Relaxed structures from a DFT study of Li on Al's site in AlN (P63mc)

They can include metastable forms and reference structures, such as a clean host or a free molecule. Learned potentials proposed many of the starting structures, and made any amorphous part.

A periodic cell (Al149LiN150, net moment 2 μB), relaxed in r2SCAN:
300
Lattice="15.5355 0 0 -7.7677 13.4541 0 0 0 14.9367" pbc="T T T"
Al -0.004 1.793 0.001
Al 3.103 1.796 0.001
Al 6.206 1.805 0.001
Al 9.318 1.813 0
Al 12.421 1.796 0
Al -1.551 4.487 0.002
Al 1.552 4.481 0.001
Al 4.657 4.483 0.001
Al 7.761 4.493 0.002
Al -3.108 7.177 0
Al 0.001 7.165 0.003
Al 3.111 7.164 0.001
Al 6.217 7.167 0.002
Al 9.32 7.176 -0.001
Al 1.568 9.816 0.02
Al -4.661 9.867 0
Al -1.553 9.868 0.001
Al 4.675 9.856 0
Al -6.211 12.56 0.002
Al -3.117 12.564 0.003
Al -0.037 12.597 0.02
Al 6.211 12.551 0
N 0.001 1.795 1.902
N 3.105 1.795 1.902
N 6.21 1.797 1.903
N 9.308 1.808 1.906
N 12.435 1.804 1.905
N -1.55 4.489 1.903
N 1.553 4.484 1.902
N 4.657 4.484 1.902
N 7.761 4.489 1.904
N 10.874 4.488 1.901
N -3.106 7.177 1.901
N 0 7.174 1.902
N 3.106 7.172 1.903
N 6.214 7.169 1.904
N 9.321 7.176 1.901
N 4.666 9.849 1.906
N -4.659 9.868 1.901
N -1.551 9.869 1.902
N 1.554 9.856 1.907
N 7.769 9.865 1.901
N -6.209 12.559 1.903
N -3.109 12.56 1.902
N -0.01 12.564 1.907
N 6.226 12.559 1.905
N 3.104 12.556 2.083
Al 1.552 0.898 2.491
Al 4.657 0.9 2.492
Al 7.764 0.908 2.497
Al 10.871 0.942 2.475
Al 13.982 0.898 2.489
Al 0 3.588 2.491
Al 3.105 3.587 2.492
Al 6.211 3.591 2.492
Al 9.316 3.599 2.49
Al 12.43 3.596 2.489
Al -1.555 6.279 2.492
Al 1.554 6.275 2.492
Al 4.661 6.276 2.492
Al 7.768 6.28 2.493
Al 10.874 6.281 2.489
Al -3.108 8.97 2.49
Al -0.005 8.962 2.495
Al 3.114 8.962 2.497
Al 6.221 8.96 2.49
Al 9.322 8.969 2.489
Al 1.517 11.64 2.493
Al 4.697 11.636 2.475
Al -4.662 11.66 2.492
Al -1.563 11.661 2.495
Al 7.775 11.659 2.489
N 1.553 0.897 4.391
N 4.658 0.897 4.392
N 7.764 0.899 4.394
N 10.872 0.904 4.388
N 13.982 0.898 4.39
N -0.001 3.588 4.391
N 3.105 3.588 4.392
N 6.212 3.589 4.392
N 9.319 3.592 4.391
N 12.428 3.592 4.39
N -1.554 6.28 4.392
N 1.552 6.278 4.392
N 4.66 6.278 4.392
N 7.768 6.28 4.392
N 10.875 6.281 4.39
N -3.107 8.97 4.39
N -0.002 8.968 4.392
N 3.106 8.967 4.394
N 6.216 8.967 4.391
N 9.322 8.97 4.39
N -4.661 11.66 4.392
N -1.556 11.661 4.392
N 1.546 11.657 4.394
N 4.665 11.656 4.388
N 7.77 11.659 4.39
Al 0 1.795 4.98
Al 3.105 1.794 4.981
Al 6.21 1.797 4.982
Al 9.317 1.8 4.979
Al 12.432 1.798 4.976
Al -1.554 4.486 4.981
Al 1.552 4.484 4.981
Al 4.659 4.484 4.981
Al 7.766 4.487 4.981
Al 10.874 4.487 4.979
Al -3.108 7.176 4.981
Al -0.001 7.173 4.982
Al 3.106 7.172 4.982
Al 6.214 7.174 4.981
Al 9.321 7.177 4.98
Al -4.661 9.866 4.981
Al -1.556 9.866 4.982
Al 1.553 9.86 4.984
Al 4.662 9.861 4.979
Al 7.769 9.866 4.979
Al -6.214 12.558 4.981
Al -3.111 12.559 4.982
Al -0.007 12.561 4.984
Al 3.108 12.559 4.965
Al 6.219 12.559 4.976
N -0.002 1.794 6.879
N 3.105 1.794 6.881
N 6.211 1.795 6.88
N 9.32 1.795 6.877
N 12.426 1.794 6.876
N -1.555 4.485 6.88
N 1.551 4.484 6.881
N 4.658 4.484 6.881
N 7.766 4.485 6.88
N 10.874 4.486 6.879
N -3.108 7.176 6.88
N -0.001 7.175 6.881
N 3.105 7.174 6.88
N 6.213 7.175 6.88
N 9.321 7.176 6.88
N -4.661 9.867 6.88
N -1.555 9.866 6.88
N 1.552 9.867 6.882
N 4.66 9.866 6.877
N 7.767 9.866 6.879
N -6.216 12.557 6.88
N -3.109 12.558 6.881
N -0.001 12.557 6.882
N 3.106 12.557 6.869
N 6.213 12.557 6.876
Al 1.551 0.897 7.47
Al 4.658 0.898 7.47
Al 7.766 0.9 7.466
Al 10.874 0.896 7.466
Al 13.98 0.897 7.467
Al -0.002 3.587 7.47
Al 3.105 3.587 7.47
Al 6.212 3.589 7.47
Al 9.32 3.59 7.469
Al 12.426 3.588 7.469
Al -1.556 6.278 7.47
Al 1.552 6.277 7.47
Al 4.66 6.278 7.47
Al 7.767 6.279 7.47
Al 10.873 6.279 7.47
Al -3.109 8.969 7.471
Al -0.003 8.968 7.469
Al 3.108 8.967 7.466
Al 6.215 8.969 7.469
Al 9.32 8.97 7.47
Al -4.663 11.66 7.47
Al -1.557 11.66 7.469
Al 1.556 11.662 7.468
Al 4.658 11.661 7.466
Al 7.766 11.66 7.469
N 1.55 0.897 9.369
N 4.658 0.897 9.369
N 7.765 0.9 9.364
N 10.873 0.896 9.365
N 13.978 0.896 9.366
N -0.003 3.587 9.369
N 3.105 3.587 9.37
N 6.212 3.588 9.368
N 9.32 3.589 9.367
N 12.426 3.587 9.368
N -1.556 6.278 9.37
N 1.552 6.278 9.369
N 4.659 6.278 9.368
N 7.767 6.279 9.368
N 10.874 6.279 9.37
N -3.108 8.97 9.37
N -0.003 8.968 9.367
N 3.107 8.967 9.364
N 6.213 8.969 9.367
N 9.32 8.97 9.37
N -4.663 11.66 9.37
N -1.557 11.66 9.367
N 1.554 11.662 9.371
N 4.658 11.66 9.365
N 7.765 11.66 9.368
Al 1.554 9.862 9.947
Al -0.004 12.561 9.947
Al -0.004 1.792 9.96
Al 3.103 1.794 9.959
Al 6.211 1.796 9.958
Al 9.32 1.795 9.957
Al 12.425 1.793 9.96
Al -1.557 4.483 9.96
Al 1.551 4.483 9.959
Al 4.659 4.484 9.959
Al 7.766 4.485 9.958
Al 10.873 4.484 9.961
Al -3.109 7.175 9.96
Al -0.002 7.174 9.958
Al 3.106 7.174 9.958
Al 6.213 7.176 9.958
Al 9.32 7.176 9.96
Al -4.663 9.866 9.96
Al -1.555 9.866 9.958
Al 4.66 9.866 9.957
Al 7.765 9.867 9.961
Al -6.218 12.557 9.959
Al -3.111 12.558 9.958
Al 3.111 12.561 9.964
Al 6.211 12.556 9.96
N 1.555 9.858 11.846
N -0.007 12.564 11.846
N -0.003 1.793 11.859
N 3.103 1.793 11.859
N 6.209 1.796 11.858
N 9.312 1.797 11.85
N 12.427 1.794 11.855
N -1.556 4.485 11.858
N 1.551 4.483 11.859
N 4.657 4.484 11.858
N 7.764 4.486 11.856
N 10.873 4.484 11.86
N -3.108 7.176 11.859
N -0.001 7.174 11.858
N 3.105 7.172 11.858
N 6.213 7.173 11.856
N 9.32 7.176 11.859
N -4.661 9.867 11.859
N -1.553 9.868 11.859
N 4.658 9.859 11.85
N 7.766 9.866 11.86
N -6.216 12.557 11.858
N -3.109 12.558 11.858
N 3.109 12.559 11.871
N 6.213 12.558 11.855
Al 1.549 0.896 12.448
Al 4.657 0.899 12.447
Al 7.766 0.903 12.445
Al -0.004 3.586 12.448
Al 3.104 3.587 12.447
Al 6.212 3.59 12.447
Al -1.555 6.277 12.447
Al 1.553 6.276 12.447
Al 4.661 6.277 12.447
Al 7.766 6.279 12.448
Al 10.873 6.278 12.449
Al -3.108 8.97 12.448
Al 0.001 8.968 12.442
Al 3.111 8.966 12.445
Al 9.319 8.97 12.449
Al -4.664 11.661 12.447
Al -1.555 11.663 12.442
Al 1.553 11.661 12.397
Al 10.867 0.905 12.474
Al 13.976 0.894 12.452
Al 9.317 3.588 12.452
Al 12.426 3.585 12.453
Al 6.212 8.967 12.452
Al 4.662 11.651 12.474
Al 7.763 11.661 12.453
N 1.553 0.898 14.349
N 4.657 0.9 14.349
N 7.757 0.911 14.348
N 10.857 1.022 14.332
N 0 3.588 14.349
N 3.105 3.587 14.348
N 6.208 3.593 14.348
N 9.304 3.612 14.35
N -1.553 6.282 14.347
N 1.554 6.275 14.349
N 4.661 6.273 14.348
N 7.768 6.28 14.347
N 10.876 6.283 14.349
N 6.226 8.944 14.35
N -3.104 8.972 14.349
N -0.002 8.962 14.346
N 3.113 8.954 14.348
N 9.324 8.969 14.349
N 1.379 11.56 14.287
N 4.759 11.584 14.333
N -4.658 11.66 14.347
N -1.562 11.664 14.346
N 13.982 0.898 14.352
N 12.436 3.604 14.351
N 7.785 11.66 14.351
Li 3.208 12.617 14.796
Al 10.872 4.485 14.934
Al 7.766 9.865 14.934

A periodic cell (Al149LiN150, charge -1, net moment 1 μB), relaxed in r2SCAN:
300
Lattice="15.5355 0 0 -7.7677 13.4541 0 0 0 14.9367" pbc="T T T"
Al -0.003 1.793 0
Al 3.106 1.796 0.001
Al 6.214 1.793 0
Al -1.55 4.488 0.002
Al 1.554 4.484 0.001
Al 4.658 4.484 0.001
Al 7.762 4.488 0.002
Al -3.107 7.175 -0.001
Al -0.002 7.17 0.002
Al 3.106 7.178 0
Al 6.213 7.17 0.002
Al 9.319 7.175 -0.001
Al -4.662 9.868 -0.001
Al -6.211 12.56 0.002
Al -3.113 12.56 0.002
N 0.004 1.797 1.903
N 3.106 1.796 1.903
N 6.208 1.797 1.903
N 9.307 1.807 1.904
N 12.44 1.807 1.904
N -1.549 4.489 1.905
N 1.554 4.484 1.903
N 4.657 4.484 1.903
N 7.76 4.489 1.905
N 10.873 4.487 1.902
N -3.108 7.175 1.902
N -0.002 7.169 1.905
N 3.106 7.17 1.903
N 6.213 7.169 1.905
N 9.319 7.175 1.902
N 1.547 9.849 1.904
N 4.664 9.849 1.904
N -4.662 9.867 1.902
N -1.556 9.866 1.902
N 7.768 9.866 1.902
N -6.209 12.56 1.905
N -3.115 12.56 1.905
N -0.019 12.562 1.904
N 6.231 12.562 1.904
N 3.106 12.557 2.109
Al 1.553 0.898 2.49
Al 4.658 0.898 2.49
Al 7.764 0.898 2.484
Al 10.873 0.943 2.464
Al 13.982 0.898 2.484
Al 0 3.588 2.49
Al 3.106 3.588 2.491
Al 6.211 3.588 2.49
Al 9.315 3.594 2.485
Al 12.432 3.594 2.485
Al -1.555 6.279 2.491
Al 1.553 6.277 2.49
Al 4.659 6.277 2.49
Al 7.766 6.279 2.491
Al 10.873 6.279 2.487
Al -3.108 8.97 2.487
Al -0.004 8.963 2.485
Al 3.106 8.967 2.484
Al 6.216 8.963 2.485
Al 9.32 8.97 2.487
Al 1.513 11.638 2.464
Al 4.699 11.638 2.464
Al -4.662 11.661 2.491
Al -1.562 11.661 2.485
Al 7.774 11.661 2.485
N 1.553 0.897 4.392
N 4.658 0.897 4.392
N 7.763 0.899 4.389
N 10.873 0.907 4.383
N 13.984 0.899 4.389
N 0 3.589 4.392
N 3.106 3.588 4.393
N 6.212 3.589 4.392
N 9.319 3.592 4.389
N 12.428 3.592 4.389
N -1.556 6.279 4.393
N 1.552 6.277 4.392
N 4.66 6.277 4.392
N 7.767 6.279 4.393
N 10.873 6.28 4.39
N -3.11 8.969 4.39
N -0.005 8.966 4.389
N 3.106 8.966 4.389
N 6.216 8.966 4.389
N 9.321 8.969 4.39
N -4.662 11.659 4.393
N -1.559 11.659 4.389
N 1.544 11.656 4.383
N 4.667 11.656 4.383
N 7.771 11.659 4.389
Al -0.001 1.794 4.978
Al 3.106 1.794 4.981
Al 6.212 1.794 4.978
Al 9.317 1.797 4.972
Al 12.43 1.797 4.972
Al -1.555 4.486 4.979
Al 1.552 4.485 4.981
Al 4.659 4.485 4.981
Al 7.766 4.486 4.979
Al 10.873 4.486 4.977
Al -3.109 7.176 4.98
Al -0.002 7.175 4.979
Al 3.106 7.175 4.978
Al 6.213 7.175 4.979
Al 9.321 7.176 4.98
Al -4.662 9.866 4.98
Al -1.556 9.866 4.977
Al 1.552 9.863 4.972
Al 4.66 9.863 4.972
Al 7.767 9.866 4.977
Al -6.215 12.557 4.979
Al -3.109 12.557 4.979
Al -0.005 12.559 4.972
Al 3.106 12.557 4.952
Al 6.217 12.559 4.972
N -0.001 1.794 6.878
N 3.106 1.794 6.881
N 6.212 1.794 6.878
N 9.32 1.794 6.873
N 12.427 1.794 6.873
N -1.555 4.485 6.879
N 1.552 4.485 6.881
N 4.659 4.485 6.881
N 7.766 4.485 6.879
N 10.873 4.486 6.878
N -3.109 7.176 6.88
N -0.001 7.175 6.879
N 3.106 7.175 6.878
N 6.213 7.175 6.879
N 9.32 7.176 6.88
N -4.662 9.866 6.88
N -1.556 9.866 6.878
N 1.552 9.867 6.873
N 4.66 9.867 6.873
N 7.767 9.866 6.878
N -6.215 12.557 6.879
N -3.109 12.557 6.879
N -0.001 12.557 6.873
N 3.106 12.557 6.859
N 6.213 12.557 6.873
Al 1.551 0.897 7.47
Al 4.66 0.897 7.47
Al 7.768 0.896 7.466
Al 10.873 0.893 7.464
Al 13.979 0.896 7.466
Al -0.002 3.587 7.47
Al 3.106 3.588 7.471
Al 6.213 3.587 7.47
Al 9.321 3.587 7.468
Al 12.426 3.587 7.468
Al -1.555 6.279 7.47
Al 1.552 6.28 7.47
Al 4.659 6.28 7.47
Al 7.766 6.279 7.47
Al 10.873 6.278 7.471
Al -3.108 8.97 7.471
Al -0.001 8.971 7.468
Al 3.106 8.971 7.466
Al 6.212 8.971 7.468
Al 9.319 8.97 7.471
Al -4.662 11.66 7.47
Al -1.553 11.66 7.468
Al 1.556 11.663 7.464
Al 4.655 11.663 7.464
Al 7.765 11.66 7.468
N 1.552 0.897 9.368
N 4.659 0.897 9.368
N 7.767 0.897 9.362
N 10.873 0.894 9.361
N 13.98 0.897 9.362
N -0.001 3.588 9.368
N 3.106 3.588 9.369
N 6.213 3.588 9.368
N 9.321 3.587 9.366
N 12.426 3.587 9.366
N -1.555 6.279 9.369
N 1.552 6.279 9.368
N 4.659 6.279 9.368
N 7.766 6.279 9.369
N 10.873 6.278 9.37
N -3.108 8.97 9.37
N -0.001 8.97 9.366
N 3.106 8.97 9.362
N 6.213 8.97 9.366
N 9.319 8.97 9.37
N -4.662 11.66 9.369
N -1.554 11.66 9.366
N 1.555 11.662 9.361
N 4.656 11.662 9.361
N 7.766 11.66 9.366
Al -0.004 1.792 9.96
Al 3.106 1.793 9.96
Al 6.216 1.792 9.96
Al 9.323 1.79 9.962
Al 12.424 1.79 9.962
Al -1.557 4.483 9.961
Al 1.551 4.485 9.96
Al 4.66 4.485 9.96
Al 7.768 4.483 9.961
Al 10.873 4.482 9.963
Al -3.108 7.176 9.962
Al -0.001 7.178 9.961
Al 3.106 7.179 9.96
Al 6.212 7.178 9.961
Al 9.32 7.176 9.962
Al -4.662 9.867 9.962
Al -1.552 9.868 9.963
Al 1.554 9.871 9.962
Al 4.657 9.871 9.962
Al 7.763 9.868 9.963
Al -6.218 12.557 9.961
Al -3.106 12.557 9.961
Al 0.003 12.557 9.962
Al 3.106 12.557 9.981
Al 6.208 12.557 9.962
N 0 1.795 11.858
N 3.106 1.794 11.858
N 6.211 1.795 11.858
N 9.315 1.795 11.851
N 12.432 1.795 11.851
N -1.554 4.485 11.857
N 1.552 4.485 11.858
N 4.659 4.485 11.858
N 7.766 4.485 11.857
N 10.873 4.484 11.861
N -3.109 7.176 11.86
N -0.001 7.175 11.857
N 3.106 7.174 11.858
N 6.213 7.175 11.857
N 9.32 7.176 11.86
N -4.662 9.866 11.86
N -1.554 9.867 11.861
N 1.553 9.862 11.851
N 4.658 9.862 11.851
N 7.765 9.867 11.861
N -6.215 12.558 11.857
N -3.109 12.558 11.857
N -0.005 12.561 11.851
N 3.106 12.557 11.873
N 6.216 12.561 11.851
Al 1.551 0.897 12.449
Al 4.661 0.897 12.449
Al -0.002 3.587 12.449
Al 3.106 3.588 12.449
Al 6.214 3.587 12.449
Al 1.552 6.28 12.449
Al 4.659 6.28 12.449
Al 7.771 0.895 12.453
Al 10.873 0.899 12.493
Al 13.976 0.895 12.453
Al 9.319 3.582 12.457
Al 12.428 3.582 12.457
Al -1.554 6.278 12.45
Al 7.765 6.278 12.45
Al 10.873 6.276 12.452
Al -3.106 8.971 12.452
Al 0.004 8.972 12.457
Al 3.106 8.975 12.453
Al 6.207 8.972 12.457
Al 9.318 8.971 12.452
Al -4.662 11.662 12.45
Al -1.55 11.664 12.457
Al 1.551 11.66 12.493
Al 4.661 11.66 12.493
Al 7.761 11.664 12.457
N 1.556 0.901 14.35
N 4.655 0.901 14.35
N 10.873 1.024 14.337
N 0.004 3.59 14.35
N 3.106 3.588 14.349
N 6.208 3.59 14.35
N -1.554 6.278 14.349
N 1.553 6.274 14.35
N 4.658 6.274 14.35
N 7.765 6.278 14.349
N 1.442 11.597 14.337
N 4.769 11.597 14.337
N -4.662 11.662 14.349
N 7.757 0.902 14.35
N 13.99 0.902 14.35
N 9.304 3.609 14.352
N 12.443 3.609 14.352
N 10.873 6.28 14.351
N -0.011 8.945 14.352
N 6.223 8.945 14.352
N -3.11 8.969 14.351
N 3.106 8.959 14.35
N 9.321 8.969 14.351
N -1.581 11.664 14.352
N 7.793 11.664 14.352
Li 3.106 12.557 14.731
Al 9.331 1.792 14.928
Al 12.416 1.792 14.928
Al 10.873 4.478 14.932
Al -1.549 9.87 14.932
Al 1.548 9.877 14.928
Al 4.663 9.877 14.928
Al 7.761 9.87 14.932
Al 0.006 12.549 14.928
Al 6.205 12.549 14.928

A periodic cell (Al149LiN150, charge -2), relaxed in r2SCAN:
300
Lattice="15.5355 0 0 -7.7677 13.4541 0 0 0 14.9367" pbc="T T T"
Al -0.009 1.79 0.001
Al 3.106 1.795 0.003
Al 6.22 1.79 0.001
Al -1.553 4.486 0.004
Al 1.553 4.484 0.003
Al 4.658 4.484 0.003
Al 7.764 4.486 0.004
Al -3.107 7.175 0.001
Al -0.001 7.173 0.004
Al 3.106 7.184 0.001
Al 6.212 7.173 0.004
Al 9.318 7.175 0.001
Al -4.662 9.869 0.001
Al -6.214 12.559 0.004
Al -3.11 12.559 0.004
Li 3.106 12.557 0.006
N 0.002 1.796 1.905
N 3.106 1.796 1.905
N 6.209 1.796 1.905
N 9.312 1.803 1.906
N 12.435 1.803 1.906
N -1.551 4.489 1.907
N 1.554 4.484 1.905
N 4.658 4.484 1.905
N 7.762 4.489 1.907
N 10.873 4.487 1.902
N -3.108 7.176 1.903
N -0.002 7.17 1.907
N 3.106 7.171 1.905
N 6.214 7.17 1.907
N 9.32 7.176 1.903
N -4.662 9.867 1.903
N -1.557 9.865 1.902
N 1.548 9.855 1.906
N 4.663 9.855 1.906
N 7.768 9.865 1.902
N -6.21 12.559 1.907
N -3.114 12.559 1.907
N -0.013 12.56 1.906
N 6.225 12.56 1.906
N 3.106 12.557 2.069
Al 1.55 0.897 2.49
Al 4.661 0.897 2.49
Al 7.774 0.892 2.482
Al 10.873 0.875 2.468
Al 13.972 0.892 2.482
Al -0.002 3.586 2.49
Al 3.106 3.588 2.492
Al 6.214 3.586 2.49
Al 9.32 3.582 2.485
Al 12.427 3.582 2.485
Al -1.554 6.278 2.492
Al 1.553 6.28 2.49
Al 4.658 6.28 2.49
Al 7.766 6.278 2.491
Al 10.873 6.276 2.487
Al -3.106 8.971 2.487
Al 0.004 8.972 2.485
Al 3.106 8.979 2.482
Al 6.208 8.972 2.485
Al 9.318 8.971 2.487
Al -4.662 11.661 2.492
Al -1.55 11.663 2.485
Al 1.571 11.671 2.468
Al 4.64 11.671 2.468
Al 7.761 11.663 2.485
N 1.554 0.898 4.393
N 4.657 0.898 4.393
N 7.763 0.899 4.391
N 10.873 0.928 4.401
N 13.984 0.899 4.391
N 0 3.589 4.393
N 3.106 3.588 4.394
N 6.211 3.589 4.393
N 9.317 3.597 4.39
N 12.43 3.597 4.39
N -1.556 6.279 4.394
N 1.552 6.277 4.393
N 4.659 6.277 4.393
N 7.767 6.279 4.394
N 10.873 6.281 4.391
N -3.11 8.968 4.391
N -0.008 8.963 4.39
N 3.106 8.966 4.391
N 6.219 8.963 4.39
N 9.322 8.968 4.391
N 1.525 11.645 4.401
N 4.686 11.645 4.401
N -4.662 11.659 4.394
N -1.564 11.659 4.39
N 7.776 11.659 4.39
Al 3.106 12.557 4.9
Al -0.004 1.793 4.976
Al 3.106 1.794 4.98
Al 6.215 1.793 4.976
Al 9.322 1.797 4.972
Al 12.425 1.797 4.972
Al -1.556 4.485 4.978
Al 1.552 4.485 4.98
Al 4.66 4.485 4.98
Al 7.767 4.485 4.978
Al 10.873 4.484 4.975
Al -3.109 7.176 4.979
Al -0.002 7.176 4.978
Al 3.106 7.179 4.976
Al 6.214 7.176 4.978
Al 9.32 7.176 4.979
Al -4.662 9.866 4.979
Al -1.554 9.867 4.975
Al 1.549 9.867 4.972
Al 4.663 9.867 4.972
Al 7.766 9.867 4.975
Al -6.215 12.557 4.978
Al -3.109 12.557 4.978
Al -0.002 12.554 4.972
Al 6.214 12.554 4.972
N 3.106 12.557 6.84
N 0.002 1.796 6.877
N 3.106 1.795 6.881
N 6.209 1.796 6.877
N 9.315 1.799 6.875
N 12.432 1.799 6.875
N -1.554 4.486 6.88
N 1.553 4.485 6.881
N 4.659 4.485 6.881
N 7.765 4.486 6.88
N 10.873 4.487 6.877
N -3.109 7.176 6.881
N -0.002 7.174 6.88
N 3.106 7.172 6.877
N 6.213 7.174 6.88
N 9.32 7.176 6.881
N -4.662 9.866 6.881
N -1.557 9.865 6.877
N 1.551 9.86 6.875
N 4.661 9.86 6.875
N 7.768 9.865 6.877
N -6.214 12.558 6.88
N -3.11 12.558 6.88
N -0.008 12.559 6.875
N 6.219 12.559 6.875
Al 10.873 0.889 7.445
Al 1.559 11.665 7.445
Al 4.652 11.665 7.445
Al 1.551 0.897 7.47
Al 4.66 0.897 7.47
Al 7.767 0.897 7.463
Al 13.98 0.897 7.463
Al -0.002 3.587 7.47
Al 3.106 3.588 7.471
Al 6.214 3.587 7.469
Al 9.321 3.586 7.467
Al 12.426 3.586 7.467
Al -1.554 6.278 7.471
Al 1.552 6.28 7.47
Al 4.659 6.28 7.47
Al 7.766 6.278 7.471
Al 10.873 6.277 7.471
Al -3.107 8.97 7.471
Al 0 8.971 7.467
Al 3.106 8.97 7.463
Al 6.211 8.971 7.467
Al 9.319 8.97 7.471
Al -4.662 11.661 7.471
Al -1.553 11.661 7.467
Al 7.764 11.661 7.467
N 10.873 0.895 9.347
N 1.554 11.661 9.347
N 4.658 11.661 9.347
N 1.553 0.897 9.369
N 4.659 0.897 9.369
N 7.764 0.899 9.357
N 13.983 0.899 9.357
N -0.001 3.588 9.369
N 3.106 3.588 9.37
N 6.212 3.588 9.368
N 9.32 3.59 9.364
N 12.427 3.59 9.364
N -1.555 6.279 9.37
N 1.552 6.278 9.369
N 4.659 6.278 9.368
N 7.766 6.279 9.37
N 10.873 6.279 9.371
N -3.108 8.97 9.371
N -0.004 8.969 9.364
N 3.106 8.967 9.357
N 6.215 8.969 9.364
N 9.32 8.97 9.371
N -4.662 11.66 9.37
N -1.557 11.659 9.364
N 7.768 11.659 9.364
Al -0.006 1.791 9.961
Al 3.106 1.793 9.962
Al 6.218 1.791 9.961
Al 9.324 1.788 9.955
Al 12.423 1.788 9.955
Al -1.558 4.482 9.962
Al 1.551 4.486 9.962
Al 4.661 4.486 9.962
Al 7.769 4.482 9.962
Al 10.873 4.48 9.964
Al -3.108 7.175 9.963
Al -0.001 7.179 9.962
Al 3.106 7.181 9.961
Al 6.212 7.179 9.962
Al 9.319 7.175 9.963
Al -4.662 9.867 9.963
Al -1.551 9.869 9.964
Al 1.555 9.873 9.955
Al 4.656 9.873 9.955
Al 7.762 9.869 9.964
Al -6.219 12.556 9.962
Al -3.105 12.556 9.962
Al 0.006 12.557 9.955
Al 3.106 12.557 9.966
Al 6.205 12.557 9.955
N 9.313 1.795 11.839
N 12.434 1.795 11.839
N 1.555 9.86 11.839
N 4.657 9.86 11.839
N -0.006 12.563 11.839
N 3.106 12.557 11.848
N 6.217 12.563 11.839
N 0.001 1.795 11.858
N 3.106 1.794 11.86
N 6.211 1.795 11.858
N -1.555 4.485 11.858
N 1.552 4.485 11.86
N 4.659 4.485 11.86
N 7.766 4.485 11.858
N 10.873 4.483 11.861
N -3.109 7.176 11.861
N -0.002 7.175 11.858
N 3.106 7.173 11.858
N 6.213 7.175 11.858
N 9.32 7.176 11.861
N -4.662 9.866 11.862
N -1.553 9.867 11.861
N 7.765 9.867 11.861
N -6.215 12.558 11.858
N -3.109 12.557 11.858
Al 1.549 0.896 12.452
Al 4.662 0.896 12.452
Al 7.776 0.892 12.451
Al 10.873 0.89 12.494
Al 13.971 0.892 12.451
Al -0.004 3.586 12.452
Al 3.106 3.588 12.45
Al 6.215 3.586 12.452
Al 9.321 3.574 12.459
Al 12.426 3.574 12.459
Al -1.553 6.278 12.453
Al 1.553 6.282 12.452
Al 4.659 6.282 12.452
Al 7.764 6.278 12.453
Al 10.873 6.274 12.454
Al -3.104 8.972 12.454
Al 0.01 8.977 12.459
Al 3.106 8.98 12.451
Al 6.201 8.977 12.459
Al 9.316 8.972 12.454
Al -4.662 11.663 12.453
Al -1.543 11.667 12.459
Al 1.558 11.664 12.494
Al 4.653 11.664 12.494
Al 7.754 11.667 12.459
N 7.758 0.902 14.347
N 13.989 0.902 14.347
N 10.873 1.029 14.314
N 3.106 8.96 14.347
N 1.438 11.594 14.314
N 4.773 11.594 14.314
N 1.556 0.901 14.351
N 4.655 0.901 14.351
N 0.004 3.589 14.351
N 3.106 3.588 14.35
N 6.207 3.589 14.351
N 9.302 3.609 14.353
N 12.445 3.609 14.353
N -1.553 6.278 14.351
N 1.554 6.273 14.351
N 4.658 6.273 14.351
N 7.765 6.278 14.351
N 10.873 6.28 14.352
N -0.01 8.944 14.353
N 6.222 8.944 14.353
N -3.11 8.969 14.352
N 9.321 8.969 14.352
N -4.662 11.662 14.351
N -1.582 11.665 14.353
N 7.793 11.665 14.353
Al 9.344 1.78 14.93
Al 12.403 1.78 14.93
Al 10.873 4.473 14.933
Al -1.545 9.873 14.933
Al 1.552 9.894 14.93
Al 4.659 9.894 14.93
Al 7.756 9.873 14.933
Al 0.022 12.543 14.93
Al 6.189 12.543 14.93
